Relaxed structures from a DFT study of these cases:
- isopropoxodimethylaluminium adsorbed on a full inhibitor layer of acetylacetone (enol) (bound by Hacac → C5H7O2* + ½ H2; 2.7 per nm²) on bare Cu(111)
- the reaction [C5H7O2]* + AlMe2(OiPr) → Me* + [C5H7O2]AlMe(OiPr)* (AlMe2(OiPr) = isopropoxodimethylaluminium) at a full inhibitor layer of acetylacetone (enol) (bound by Hacac → C5H7O2* + ½ H2; 2.7 per nm²) on bare Cu(111)
- the reaction AlMe2(OiPr) → AlMe(OiPr)* + Me* (AlMe2(OiPr) = isopropoxodimethylaluminium) at a full inhibitor layer of acetylacetone (enol) (bound by Hacac → C5H7O2* + ½ H2; 2.7 per nm²) on bare Cu(111)
- the reaction AlMe2(OiPr) → C5H12AlO* + H* (by C-H scission; AlMe2(OiPr) = isopropoxodimethylaluminium) at a full inhibitor layer of acetylacetone (enol) (bound by Hacac → C5H7O2* + ½ H2; 2.7 per nm²) on bare Cu(111)
- isopropoxodimethylaluminium adsorbed on a full inhibitor layer of acetylacetone (enol) (bound by Hacac → C5H7O2* + ½ H2; 2.7 per nm²), less one molecule per cell, on bare Cu(111)
- the reaction AlMe2(OiPr) → AlMe(OiPr)* + Me* (AlMe2(OiPr) = isopropoxodimethylaluminium) at a full inhibitor layer of acetylacetone (enol) (bound by Hacac → C5H7O2* + ½ H2; 2.7 per nm²), less one molecule per cell, on bare Cu(111)

They can include metastable forms and reference structures, such as a clean host or a free molecule. Learned potentials proposed many of the starting structures, and made any amorphous part.

A slab (AlC25Cu108H41O9), relaxed in r2SCAN+rVV10 with the first 54 atoms held:
184
Lattice="13.0813 0 0 -6.5407 11.3288 0 0 0 27.5" pbc="T T F"
Cu 2.907 0 6
Cu 7.267 0 6
Cu 11.628 0 6
Cu 0.727 1.259 6
Cu 5.087 1.259 6
Cu 9.448 1.259 6
Cu -1.454 2.518 6
Cu 2.907 2.518 6
Cu 7.267 2.518 6
Cu 0.727 3.776 6
Cu 5.087 3.776 6
Cu 9.448 3.776 6
Cu -1.454 5.035 6
Cu 2.907 5.035 6
Cu 7.267 5.035 6
Cu -3.634 6.294 6
Cu 0.727 6.294 6
Cu 5.087 6.294 6
Cu -1.454 7.553 6
Cu 2.907 7.553 6
Cu 7.267 7.553 6
Cu -3.634 8.811 6
Cu 0.727 8.811 6
Cu 5.087 8.811 6
Cu -5.814 10.07 6
Cu -1.453 10.07 6
Cu 2.907 10.07 6
Cu 1.454 0 8.055
Cu 5.814 0 8.055
Cu 10.174 0 8.055
Cu -0.727 1.259 8.055
Cu 3.634 1.259 8.055
Cu 7.994 1.259 8.055
Cu 1.454 2.518 8.055
Cu 5.814 2.518 8.055
Cu 10.174 2.518 8.055
Cu -0.727 3.776 8.055
Cu 3.634 3.776 8.055
Cu 7.994 3.776 8.055
Cu -2.907 5.035 8.055
Cu 1.454 5.035 8.055
Cu 5.814 5.035 8.055
Cu -0.727 6.294 8.055
Cu 3.634 6.294 8.055
Cu 7.994 6.294 8.055
Cu -2.907 7.553 8.055
Cu 1.454 7.553 8.055
Cu 5.814 7.553 8.055
Cu -5.087 8.811 8.055
Cu -0.727 8.811 8.055
Cu 3.634 8.811 8.055
Cu -2.907 10.07 8.055
Cu 1.454 10.07 8.055
Cu 5.814 10.07 8.055
Cu 2.18 1.236 10.092
Cu 6.535 1.246 10.092
Cu 10.891 1.249 10.065
Cu -0.009 2.523 10.087
Cu 4.358 2.513 10.096
Cu 8.715 2.521 10.119
Cu 2.149 3.766 10.101
Cu 6.535 3.761 10.096
Cu -0.026 5.015 10.112
Cu 4.365 5.007 10.087
Cu 8.717 5.015 10.141
Cu -2.177 6.265 10.112
Cu 2.179 6.28 10.057
Cu 6.548 6.286 10.117
Cu 4.357 7.545 10.059
Cu 8.712 7.538 10.125
Cu -0.008 7.555 10.107
Cu -2.198 8.794 10.116
Cu 2.164 8.815 10.141
Cu 6.548 8.789 10.106
Cu -0.01 10.046 10.109
Cu -4.369 10.062 10.099
Cu 4.337 10.055 10.098
Cu -2.205 11.309 10.103
Cu 2.186 11.294 10.104
Cu 6.534 11.309 10.076
Cu 10.877 3.781 10.154
Cu 0.778 6.294 12.044
Cu 5.054 1.228 12.101
Cu 9.454 1.208 12.092
Cu 0.7 1.264 12.072
Cu 7.265 2.428 12.131
Cu 11.608 2.445 12.082
Cu 2.89 2.509 12.117
Cu 2.905 5.022 12.108
Cu 7.249 5.055 12.124
Cu 5.046 6.295 12.084
Cu 9.427 6.283 12.129
Cu 2.93 7.512 12.071
Cu -1.44 7.578 12.121
Cu -3.637 8.813 12.122
Cu 5.066 8.787 12.089
Cu -1.458 10.079 12.133
Cu 7.207 10.069 12.107
Cu 0.746 11.307 12.086
Cu 5.089 11.316 12.097
Cu 2.876 0.035 12.181
Cu 0.766 3.746 12.193
Cu 9.426 3.722 12.247
Cu 5.02 3.76 12.15
Cu -1.431 5.018 12.21
Cu 7.23 7.547 12.21
Cu 0.725 8.801 12.225
Cu 2.949 10.048 12.274
O 6.512 3.752 13.595
O -2.171 6.402 13.732
O -4.476 10.179 13.769
O -0.369 4.243 13.886
H 5.56 0.643 14.241
O 9.378 3.758 14.243
O 7.641 7.52 14.163
H -0.999 10.164 14.206
O 0.898 8.718 14.292
H 0.858 1.089 14.647
H 1.929 6.42 14.732
C 2.081 8.554 14.681
C 3.067 9.6 14.684
H 10.374 1.461 14.794
H 4.102 9.282 14.777
C -1.206 11.058 14.822
H 11.473 0.062 14.89
C 6.418 3.689 14.899
C -5.129 10.388 14.866
H 4.431 4.433 14.993
C -0.139 4.737 15.043
C -1.814 6.585 14.957
H 4.564 2.684 15.085
H 3.555 7.04 15.14
H -2.662 8.532 15.058
C 2.828 10.928 15.08
H -2.265 11.069 15.084
H 1.793 3.867 15.215
C 2.484 7.216 15.229
C 7.102 8.051 15.176
C 10.553 0.499 15.28
O 8.233 0.096 15.378
C 1.409 0.467 15.37
H 2.428 0.862 15.398
C 5.024 3.619 15.426
C 8.879 3.683 15.394
H 5.657 6.52 15.417
C 7.237 9.406 15.546
C -0.821 5.831 15.585
C 7.503 3.671 15.738
C -2.529 7.66 15.703
C 0.92 4.047 15.851
H -3.533 7.3 15.947
C 6.291 7.14 16.055
H 0.548 3.067 16.161
H 10.837 3.386 16.224
H 2.218 7.211 16.293
Al 0.149 11.046 16.291
H 0.945 0.56 16.351
H 10.661 0.688 16.353
H 4.992 3.652 16.513
H 6.736 9.716 16.454
C 9.828 3.607 16.565
H -0.56 6.12 16.595
H 6.964 6.45 16.574
H -2.014 7.944 16.619
H 1.209 4.611 16.736
H 7.283 3.54 16.788
H 5.687 7.672 16.789
H 0.241 8.49 16.793
H 9.844 4.572 17.083
O 6.479 1.115 17.326
H 9.486 2.856 17.28
C 0.39 9.404 17.374
H 3.903 1.701 17.716
H 1.395 9.351 17.811
H -2.434 11.278 17.859
H -0.309 9.37 18.217
C 4.302 0.906 18.353
C 5.803 1.111 18.554
H 5.685 3.262 18.721
H 6.172 0.285 19.188
H 3.762 0.916 19.303
C 6.084 2.415 19.288
H 7.16 2.556 19.402
H 5.625 2.424 20.279

A slab (AlC25Cu108H41O9), relaxed in r2SCAN+rVV10 with the first 54 atoms held:
184
Lattice="13.0813 0 0 -6.5407 11.3288 0 0 0 27.5" pbc="T T F"
Cu 2.907 0 6
Cu 7.267 0 6
Cu 11.628 0 6
Cu 0.727 1.259 6
Cu 5.087 1.259 6
Cu 9.448 1.259 6
Cu -1.454 2.518 6
Cu 2.907 2.518 6
Cu 7.267 2.518 6
Cu 0.727 3.776 6
Cu 5.087 3.776 6
Cu 9.448 3.776 6
Cu -1.454 5.035 6
Cu 2.907 5.035 6
Cu 7.267 5.035 6
Cu -3.634 6.294 6
Cu 0.727 6.294 6
Cu 5.087 6.294 6
Cu -1.454 7.553 6
Cu 2.907 7.553 6
Cu 7.267 7.553 6
Cu -3.634 8.811 6
Cu 0.727 8.811 6
Cu 5.087 8.811 6
Cu -5.814 10.07 6
Cu -1.453 10.07 6
Cu 2.907 10.07 6
Cu 1.454 0 8.055
Cu 5.814 0 8.055
Cu 10.174 0 8.055
Cu -0.727 1.259 8.055
Cu 3.634 1.259 8.055
Cu 7.994 1.259 8.055
Cu 1.454 2.518 8.055
Cu 5.814 2.518 8.055
Cu 10.174 2.518 8.055
Cu -0.727 3.776 8.055
Cu 3.634 3.776 8.055
Cu 7.994 3.776 8.055
Cu -2.907 5.035 8.055
Cu 1.454 5.035 8.055
Cu 5.814 5.035 8.055
Cu -0.727 6.294 8.055
Cu 3.634 6.294 8.055
Cu 7.994 6.294 8.055
Cu -2.907 7.553 8.055
Cu 1.454 7.553 8.055
Cu 5.814 7.553 8.055
Cu -5.087 8.811 8.055
Cu -0.727 8.811 8.055
Cu 3.634 8.811 8.055
Cu -2.907 10.07 8.055
Cu 1.454 10.07 8.055
Cu 5.814 10.07 8.055
Cu 2.183 1.232 10.114
Cu 6.532 1.228 10.079
Cu 10.892 1.249 10.073
Cu -0.005 2.51 10.086
Cu 4.364 2.524 10.101
Cu 8.73 2.506 10.088
Cu -2.18 3.785 10.14
Cu 2.153 3.764 10.096
Cu 6.534 3.775 10.116
Cu -0.014 5.014 10.113
Cu 4.362 5.013 10.083
Cu 8.694 5.007 10.111
Cu -2.17 6.261 10.12
Cu 2.189 6.299 10.091
Cu 6.558 6.271 10.139
Cu -0.02 7.536 10.08
Cu 4.343 7.547 10.086
Cu 8.714 7.549 10.088
Cu -2.192 8.779 10.111
Cu 2.181 8.805 10.114
Cu 6.547 8.802 10.089
Cu -4.37 10.071 10.129
Cu -0.009 10.072 10.082
Cu 4.333 10.063 10.096
Cu -2.217 11.315 10.112
Cu 2.164 11.296 10.143
Cu 6.533 11.304 10.095
Cu 7.268 2.441 12.042
Cu 9.428 6.285 12.042
Cu 0.704 1.247 12.092
Cu 5.073 1.248 12.09
Cu 9.451 1.215 12.132
Cu 11.606 2.443 12.098
Cu 2.899 2.517 12.106
Cu 9.463 3.708 12.143
Cu 2.899 5.027 12.096
Cu 0.759 6.302 12.058
Cu 5.049 6.316 12.065
Cu 7.231 7.517 12.144
Cu -3.591 8.807 12.115
Cu 0.684 8.801 12.062
Cu 5.084 8.811 12.068
Cu -1.462 10.064 12.094
Cu 5.067 11.316 12.114
Cu 0.758 3.738 12.157
Cu 5.042 3.743 12.177
Cu -1.435 5.022 12.245
Cu 2.878 7.53 12.199
Cu -1.45 7.563 12.176
Cu 2.904 10.055 12.223
Cu 7.209 10.117 12.151
Cu 0.696 11.303 12.198
Cu 2.902 0.004 12.268
Cu 7.259 5.003 12.251
O -5.049 8.786 13.636
O -0.32 4.06 13.896
O 5.985 4.457 13.89
O 8.793 4.569 13.854
O -1.693 6.485 13.928
O 2.909 8.692 14.028
H 0.688 10.46 14.117
O 2.74 0.064 14.288
H 7.232 0.936 14.335
H 4.543 6.475 14.513
C 0.421 11.3 14.792
H 12.222 1.076 14.867
H 4.543 2.482 14.907
H 10.533 2.904 14.882
H 2.023 3.442 14.893
C 3.825 8.455 14.884
C -4.906 8.635 14.92
C 6.198 3.794 14.972
C 8.68 3.91 14.955
C 0.201 4.516 14.975
C -1.012 6.689 14.993
H 6.928 6.904 14.993
H -0.64 8.764 15.023
H -0.658 11.279 14.964
H 8.643 6.593 15.114
C 4.015 7.028 15.304
O 3.267 11.313 15.283
H 3.033 6.56 15.406
C 7.853 7.277 15.444
C 4.7 9.442 15.383
C 4.439 10.807 15.444
C -3.935 10.908 15.438
C 7.455 3.574 15.535
C -0.122 5.752 15.54
C 4.992 3.191 15.615
C 9.946 3.473 15.611
C 1.227 3.638 15.622
C -1.166 8.026 15.641
H -2.218 8.318 15.648
C 12.074 0.446 15.755
H 4.246 3.968 15.799
H 5.63 9.1 15.822
C -4.445 9.624 15.768
H 0.775 2.67 15.854
H 10.543 4.352 15.872
H 6.474 11.275 15.984
H 4.579 6.94 16.233
Al 1.735 11.064 16.268
H 2.897 1.48 16.374
H 7.5 2.97 16.433
H 5.234 2.672 16.541
H 9.753 2.856 16.488
H 1.649 4.072 16.528
H 0.382 6.03 16.456
H 7.787 7.246 16.53
C 3.071 0.429 16.595
H 11.769 1.105 16.572
H -0.748 8.061 16.644
H 1.657 8.473 16.567
H 4.15 0.295 16.72
H -4.427 9.369 16.82
C 1.77 9.335 17.229
O 8.253 1.073 17.392
H 2.587 0.157 17.533
H 2.699 9.19 17.791
H 0.956 9.284 17.962
H 6.105 0.294 18.758
C 8.136 1.031 18.791
H 6.242 2.059 18.838
H 8.562 3.13 19.025
H 9.993 2.091 19.096
H 8.54 0.081 19.18
C 6.67 1.119 19.199
C 8.945 2.173 19.392
H 6.549 1.078 20.284
H 8.891 2.173 20.483

A slab (C20Cu108H28O8), relaxed in r2SCAN+rVV10 with the first 54 atoms held:
164
Lattice="13.0813 0 0 -6.5407 11.3288 0 0 0 25" pbc="T T F"
Cu 2.907 0 6
Cu 7.267 0 6
Cu 11.628 0 6
Cu 0.727 1.259 6
Cu 5.087 1.259 6
Cu 9.448 1.259 6
Cu -1.454 2.518 6
Cu 2.907 2.518 6
Cu 7.267 2.518 6
Cu 0.727 3.776 6
Cu 5.087 3.776 6
Cu 9.448 3.776 6
Cu -1.454 5.035 6
Cu 2.907 5.035 6
Cu 7.267 5.035 6
Cu -3.634 6.294 6
Cu 0.727 6.294 6
Cu 5.087 6.294 6
Cu -1.454 7.553 6
Cu 2.907 7.553 6
Cu 7.267 7.553 6
Cu -3.634 8.811 6
Cu 0.727 8.811 6
Cu 5.087 8.811 6
Cu -5.814 10.07 6
Cu -1.453 10.07 6
Cu 2.907 10.07 6
Cu 1.454 0 8.056
Cu 5.814 0 8.056
Cu 10.174 0 8.056
Cu -0.727 1.259 8.056
Cu 3.634 1.259 8.056
Cu 7.994 1.259 8.056
Cu 1.454 2.518 8.056
Cu 5.814 2.518 8.056
Cu 10.174 2.518 8.056
Cu -0.727 3.776 8.056
Cu 3.634 3.776 8.056
Cu 7.994 3.776 8.056
Cu -2.907 5.035 8.056
Cu 1.454 5.035 8.056
Cu 5.814 5.035 8.056
Cu -0.727 6.294 8.056
Cu 3.634 6.294 8.056
Cu 7.994 6.294 8.056
Cu -2.907 7.553 8.056
Cu 1.454 7.553 8.056
Cu 5.814 7.553 8.056
Cu -5.087 8.811 8.056
Cu -0.727 8.811 8.056
Cu 3.634 8.811 8.056
Cu -2.907 10.07 8.056
Cu 1.454 10.07 8.056
Cu 5.814 10.07 8.056
Cu 2.187 1.23 10.107
Cu 6.53 1.236 10.066
Cu 10.894 1.243 10.089
Cu -0.007 2.511 10.081
Cu 4.366 2.515 10.108
Cu 8.722 2.516 10.087
Cu 2.153 3.758 10.096
Cu 6.529 3.768 10.117
Cu 10.891 3.791 10.142
Cu -0.017 5.011 10.111
Cu 4.361 5.002 10.085
Cu 8.692 5.007 10.108
Cu -2.163 6.27 10.119
Cu 2.189 6.294 10.089
Cu 6.557 6.272 10.131
Cu -0.014 7.541 10.085
Cu 4.343 7.535 10.074
Cu 8.713 7.556 10.083
Cu -2.19 8.783 10.123
Cu 2.189 8.806 10.131
Cu 6.549 8.8 10.083
Cu -4.364 10.073 10.118
Cu -0.014 10.063 10.068
Cu 4.335 10.068 10.115
Cu -2.212 11.315 10.116
Cu 2.179 11.287 10.122
Cu 6.512 11.304 10.116
Cu 0.758 6.297 12.05
Cu 9.425 6.282 12.026
Cu 5.09 8.769 12.033
Cu 5.09 1.238 12.117
Cu 9.407 1.246 12.086
Cu 0.722 1.251 12.08
Cu 7.249 2.434 12.067
Cu 2.908 2.508 12.112
Cu 11.61 2.469 12.083
Cu 2.899 5.007 12.101
Cu 5.052 6.283 12.065
Cu 7.23 7.494 12.149
Cu -3.599 8.806 12.118
Cu 0.684 8.823 12.079
Cu -1.444 10.073 12.119
Cu 7.227 10.099 12.126
Cu 0.702 11.304 12.125
Cu 11.621 0.003 12.183
Cu 0.755 3.742 12.158
Cu 5.048 3.741 12.192
Cu 9.452 3.734 12.169
Cu -1.442 5.034 12.245
Cu 7.261 4.989 12.225
Cu 2.887 7.499 12.184
Cu -1.452 7.572 12.192
Cu 2.883 10.058 12.272
Cu -3.625 11.328 12.259
O 7.994 8.712 13.653
O -0.381 3.963 13.907
O 6.098 4.437 13.932
O 8.922 4.294 14.019
O -1.517 6.523 13.96
O 2.936 8.543 13.952
O 4.209 11.014 14.012
O -3.847 11.232 14.275
H 4.272 6.27 14.726
H 10.199 2.053 14.807
H 0.133 0.202 14.888
H 1.95 3.204 14.861
H 8.341 6.368 14.916
C 3.706 8.292 14.943
C -4.854 8.484 14.909
H -0.019 8.639 14.858
H 4.457 2.58 14.97
C 8.703 3.525 15.01
C 6.218 3.746 15.006
C 0.188 4.37 14.983
C -0.769 6.671 14.983
C 4.821 10.511 15.013
H 6.726 7.003 15.13
C 3.707 6.88 15.446
C 7.77 7.159 15.416
C -3.688 10.655 15.38
H 2.688 6.487 15.456
C -0.65 8.054 15.543
C 4.573 9.227 15.518
C 12.43 0.03 15.636
C 9.878 2.782 15.564
C 4.931 3.311 15.638
C 7.428 3.327 15.564
C 1.172 3.423 15.604
C -0.015 5.63 15.551
H -1.631 8.535 15.558
H 10.711 3.474 15.71
H 4.248 4.159 15.708
C -4.187 9.377 15.732
H 0.682 2.471 15.821
H 12.007 1.006 15.886
H 4.657 0.218 16.054
C 3.636 0.081 16.423
H 7.366 2.707 16.45
H 4.173 6.783 16.427
H 5.157 8.906 16.37
H 3.206 1.077 16.543
H 9.649 2.251 16.487
H 1.629 3.818 16.51
H 0.537 5.859 16.453
H 7.884 7.058 16.495
H -0.197 8.071 16.533
H 6.333 10.904 16.52
H 5.074 2.86 16.619
H -4.02 9.055 16.752
H -2.874 10.904 17.387

A slab (AlC25Cu108H41O9), relaxed in r2SCAN+rVV10 with the first 54 atoms held:
184
Lattice="13.0813 0 0 -6.5407 11.3288 0 0 0 27.5" pbc="T T F"
Cu 2.907 0 6
Cu 7.267 0 6
Cu 11.628 0 6
Cu 0.727 1.259 6
Cu 5.087 1.259 6
Cu 9.448 1.259 6
Cu -1.454 2.518 6
Cu 2.907 2.518 6
Cu 7.267 2.518 6
Cu 0.727 3.776 6
Cu 5.087 3.776 6
Cu 9.448 3.776 6
Cu -1.454 5.035 6
Cu 2.907 5.035 6
Cu 7.267 5.035 6
Cu -3.634 6.294 6
Cu 0.727 6.294 6
Cu 5.087 6.294 6
Cu -1.454 7.553 6
Cu 2.907 7.553 6
Cu 7.267 7.553 6
Cu -3.634 8.811 6
Cu 0.727 8.811 6
Cu 5.087 8.811 6
Cu -5.814 10.07 6
Cu -1.453 10.07 6
Cu 2.907 10.07 6
Cu 1.454 0 8.055
Cu 5.814 0 8.055
Cu 10.174 0 8.055
Cu -0.727 1.259 8.055
Cu 3.634 1.259 8.055
Cu 7.994 1.259 8.055
Cu 1.454 2.518 8.055
Cu 5.814 2.518 8.055
Cu 10.174 2.518 8.055
Cu -0.727 3.776 8.055
Cu 3.634 3.776 8.055
Cu 7.994 3.776 8.055
Cu -2.907 5.035 8.055
Cu 1.454 5.035 8.055
Cu 5.814 5.035 8.055
Cu -0.727 6.294 8.055
Cu 3.634 6.294 8.055
Cu 7.994 6.294 8.055
Cu -2.907 7.553 8.055
Cu 1.454 7.553 8.055
Cu 5.814 7.553 8.055
Cu -5.087 8.811 8.055
Cu -0.727 8.811 8.055
Cu 3.634 8.811 8.055
Cu -2.907 10.07 8.055
Cu 1.454 10.07 8.055
Cu 5.814 10.07 8.055
Cu 13.067 0.001 10.091
Cu 2.166 1.248 10.095
Cu 6.526 1.242 10.091
Cu 10.873 1.24 10.125
Cu -0.005 2.51 10.112
Cu 4.353 2.495 10.087
Cu 8.718 2.521 10.115
Cu 6.541 3.74 10.091
Cu 10.89 3.759 10.126
Cu -0.006 5.016 10.121
Cu 4.341 5.018 10.102
Cu 8.726 5.023 10.115
Cu -2.189 6.286 10.096
Cu 2.186 6.268 10.112
Cu 6.543 6.289 10.076
Cu -4.354 7.547 10.119
Cu -0.013 7.539 10.113
Cu 4.342 7.539 10.09
Cu -2.191 8.802 10.13
Cu 2.159 8.784 10.084
Cu 6.544 8.789 10.085
Cu -4.355 10.055 10.091
Cu 4.37 10.07 10.091
Cu -2.175 11.315 10.056
Cu 2.161 11.315 10.068
Cu 2.169 3.774 10.16
Cu 0.002 10.066 10.157
Cu 2.918 10.044 12.048
Cu 0.786 1.215 12.128
Cu 5.036 1.219 12.14
Cu 9.377 1.213 12.133
Cu 2.923 2.483 12.131
Cu 11.571 2.513 12.109
Cu 5.091 3.736 12.096
Cu -1.443 5.006 12.11
Cu 7.215 4.997 12.075
Cu 0.742 6.26 12.095
Cu 5.102 6.282 12.093
Cu 9.388 6.274 12.129
Cu 2.963 7.548 12.116
Cu 7.235 7.53 12.139
Cu -1.459 7.601 12.137
Cu 5.098 8.786 12.12
Cu 7.257 10.053 12.067
Cu -3.611 11.315 12.113
Cu 7.246 0.002 12.185
Cu 7.22 2.492 12.168
Cu 0.73 3.734 12.198
Cu 9.412 3.783 12.202
Cu 2.951 5.015 12.231
Cu 0.709 8.842 12.175
Cu -3.647 8.862 12.192
Cu -1.482 10.101 12.192
Cu 5.053 11.247 12.165
O 12.246 1.255 13.639
O -2.058 6.304 13.633
O 1.588 7.626 13.733
C 7.98 1.239 13.808
O 8.468 7.716 13.891
O 0.168 3.908 14.122
H 8.999 1.211 14.226
H 7.551 2.181 14.189
O 9.68 3.797 14.197
O 3.007 5.164 14.219
H 7.395 0.443 14.286
Al 3.909 0.182 14.508
H 2.383 10.01 14.575
H 3.491 2.749 14.667
H 7.528 5.504 14.711
H 1.983 1.863 14.776
C 12.194 1.236 14.939
C -2.074 6.388 14.927
H 6.102 6.523 14.884
C 2.154 7.948 14.859
C 7.921 7.581 15.032
O -3.739 10.128 15.015
C 3.03 1.856 15.1
H -0.438 7.704 15.067
H 4.164 11.072 15.148
H -1.996 8.491 15.19
H 5.8 10.459 15.193
C 0.016 3.547 15.313
C 3.35 5.778 15.259
C 7.113 6.345 15.272
C 1.906 9.346 15.312
H 0.84 9.591 15.28
C 9.843 4.21 15.373
O -1.174 11.172 15.431
C -1.436 7.602 15.498
C 5.165 11.285 15.533
C 2.975 7.103 15.592
C -0.512 2.297 15.737
H 5.007 4.507 15.701
C -2.637 5.431 15.753
H 0.585 5.496 15.998
C 7.946 8.558 16.045
C -4.508 9.797 15.983
H 3.029 1.991 16.19
C 4.205 5.014 16.241
H 9.51 2.288 16.252
H 7.04 6.1 16.331
H 2.315 9.555 16.3
H 6.501 2.033 16.372
C 0.471 4.49 16.395
C 9.314 3.335 16.48
H 8.228 3.454 16.533
H 3.365 7.501 16.52
H -1.374 7.569 16.583
H 5.142 11.308 16.623
H 1.332 0.356 16.667
H 7.563 0.666 16.721
H 1.447 4.146 16.749
H 3.603 4.228 16.702
C 5.453 0.211 16.794
H -0.6 2.152 16.807
H -2.58 5.629 16.815
H 7.372 8.341 16.936
C 6.626 1.152 17.004
H 4.619 5.649 17.023
H 4.548 0.763 17.097
C -4.746 10.787 17.085
H -0.211 4.488 17.245
H -0.096 9.726 17.428
H 9.735 3.59 17.452
H -1.857 9.661 17.543
H -3.796 11.098 17.523
C -0.987 10.305 17.68
H -5.387 10.378 17.864
H 6.698 1.474 18.047
H -0.928 10.588 18.735

A slab (AlC25Cu108H41O9), relaxed in r2SCAN+rVV10 with the first 54 atoms held:
184
Lattice="13.0813 0 0 -6.5407 11.3288 0 0 0 27.5" pbc="T T F"
Cu 2.907 0 6
Cu 7.267 0 6
Cu 11.628 0 6
Cu 0.727 1.259 6
Cu 5.087 1.259 6
Cu 9.448 1.259 6
Cu -1.454 2.518 6
Cu 2.907 2.518 6
Cu 7.267 2.518 6
Cu 0.727 3.776 6
Cu 5.087 3.776 6
Cu 9.448 3.776 6
Cu -1.454 5.035 6
Cu 2.907 5.035 6
Cu 7.267 5.035 6
Cu -3.634 6.294 6
Cu 0.727 6.294 6
Cu 5.087 6.294 6
Cu -1.454 7.553 6
Cu 2.907 7.553 6
Cu 7.267 7.553 6
Cu -3.634 8.811 6
Cu 0.727 8.811 6
Cu 5.087 8.811 6
Cu -5.814 10.07 6
Cu -1.453 10.07 6
Cu 2.907 10.07 6
Cu 1.454 0 8.055
Cu 5.814 0 8.055
Cu 10.174 0 8.055
Cu -0.727 1.259 8.055
Cu 3.634 1.259 8.055
Cu 7.994 1.259 8.055
Cu 1.454 2.518 8.055
Cu 5.814 2.518 8.055
Cu 10.174 2.518 8.055
Cu -0.727 3.776 8.055
Cu 3.634 3.776 8.055
Cu 7.994 3.776 8.055
Cu -2.907 5.035 8.055
Cu 1.454 5.035 8.055
Cu 5.814 5.035 8.055
Cu -0.727 6.294 8.055
Cu 3.634 6.294 8.055
Cu 7.994 6.294 8.055
Cu -2.907 7.553 8.055
Cu 1.454 7.553 8.055
Cu 5.814 7.553 8.055
Cu -5.087 8.811 8.055
Cu -0.727 8.811 8.055
Cu 3.634 8.811 8.055
Cu -2.907 10.07 8.055
Cu 1.454 10.07 8.055
Cu 5.814 10.07 8.055
Cu 13.071 0 10.084
Cu 2.167 1.242 10.094
Cu 6.529 1.241 10.087
Cu 10.878 1.247 10.121
Cu -0.005 2.51 10.112
Cu 4.355 2.492 10.081
Cu 8.721 2.523 10.098
Cu 6.543 3.739 10.087
Cu 2.165 3.774 10.146
Cu 10.902 3.768 10.133
Cu -0.017 5.016 10.144
Cu 4.34 5.016 10.096
Cu 8.728 5.031 10.114
Cu -2.193 6.286 10.125
Cu 2.176 6.265 10.111
Cu 6.535 6.278 10.054
Cu -0.007 7.535 10.11
Cu 4.341 7.536 10.083
Cu -4.358 7.553 10.101
Cu -2.185 8.797 10.139
Cu 2.159 8.784 10.078
Cu 6.533 8.805 10.057
Cu -4.349 10.048 10.098
Cu 4.367 10.071 10.084
Cu -2.176 11.311 10.053
Cu 2.157 11.316 10.064
Cu 0.006 10.063 10.155
Cu 2.919 10.05 12.035
Cu 0.793 1.203 12.119
Cu 5.046 1.212 12.131
Cu 9.384 1.219 12.113
Cu 2.925 2.478 12.107
Cu 11.583 2.508 12.116
Cu 5.094 3.729 12.087
Cu 7.206 5.009 12.072
Cu 0.759 6.249 12.109
Cu 5.101 6.28 12.087
Cu 9.343 6.3 12.142
Cu 2.962 7.546 12.101
Cu -1.449 7.61 12.144
Cu 7.192 7.55 12.056
Cu 5.091 8.788 12.114
Cu 7.261 10.029 12.067
Cu 5.054 11.245 12.147
Cu -3.612 11.301 12.113
Cu 7.249 0.009 12.196
Cu 7.232 2.499 12.161
Cu 0.729 3.727 12.194
Cu 9.393 3.789 12.163
Cu -1.503 5.015 12.167
Cu 2.954 5.006 12.211
Cu -3.655 8.842 12.216
Cu 0.723 8.849 12.177
Cu -1.47 10.108 12.187
O 12.33 1.196 13.613
O -1.285 6.292 13.745
O 1.619 7.638 13.729
C 8.05 1.274 13.8
O -3.963 7.417 13.906
O 10.278 3.812 14.022
H 9.077 1.258 14.2
H 7.612 2.212 14.181
O 0.42 3.769 14.157
O 3.102 5.179 14.19
H 7.486 0.476 14.3
Al 4.199 0.069 14.505
H 2.471 10.03 14.521
H 8.005 5.259 14.595
H 2.279 1.796 14.652
H 3.819 2.633 14.664
H 6.574 6.273 14.78
C 2.231 7.972 14.825
C 12.375 1.107 14.913
C 8.388 7.337 14.943
O -3.415 9.967 14.927
C -1.552 6.355 14.997
C 3.297 1.751 15.053
H -1.19 8.459 15.066
H 5.962 10.321 15.067
H 4.332 10.952 15.123
C 10.307 4.168 15.241
C 3.487 5.823 15.196
C 7.586 6.092 15.162
C 0.301 3.367 15.333
C 2.006 9.375 15.275
H 0.942 9.63 15.273
C 3.092 7.141 15.531
O -0.924 11.122 15.507
C 5.351 11.138 15.472
H 5.152 4.538 15.564
C -0.242 2.111 15.731
C -2.197 5.352 15.722
C -1.109 7.585 15.715
C 8.235 8.375 15.881
C -4.234 9.623 15.852
H -0.057 7.476 15.996
H 3.221 1.878 16.142
H 9.934 2.235 16.067
H 8.547 3.308 16.081
C 4.417 5.102 16.142
H 0.993 5.255 16.073
C 9.627 3.267 16.236
H 7.51 5.838 16.22
H 2.447 9.585 16.249
H 6.574 2.129 16.344
C 0.812 4.249 16.442
H 3.52 7.56 16.433
H 1.582 0.192 16.495
H -1.69 7.746 16.622
H 5.379 11.113 16.561
H 7.745 0.858 16.722
H 3.844 4.372 16.718
H 7.57 8.176 16.712
C 5.68 0.24 16.848
H -0.272 1.921 16.797
H 1.757 3.828 16.798
H -2.292 5.532 16.786
H 4.919 5.778 16.834
C -4.542 10.612 16.935
C 6.777 1.282 17.003
H 4.733 0.731 17.13
H 9.845 3.548 17.266
H 0.118 4.269 17.284
H -3.618 10.9 17.442
H 0.27 9.866 17.556
H -1.48 9.684 17.707
H -5.241 10.206 17.665
C -0.657 10.394 17.795
H 6.836 1.646 18.032
H -0.604 10.735 18.832
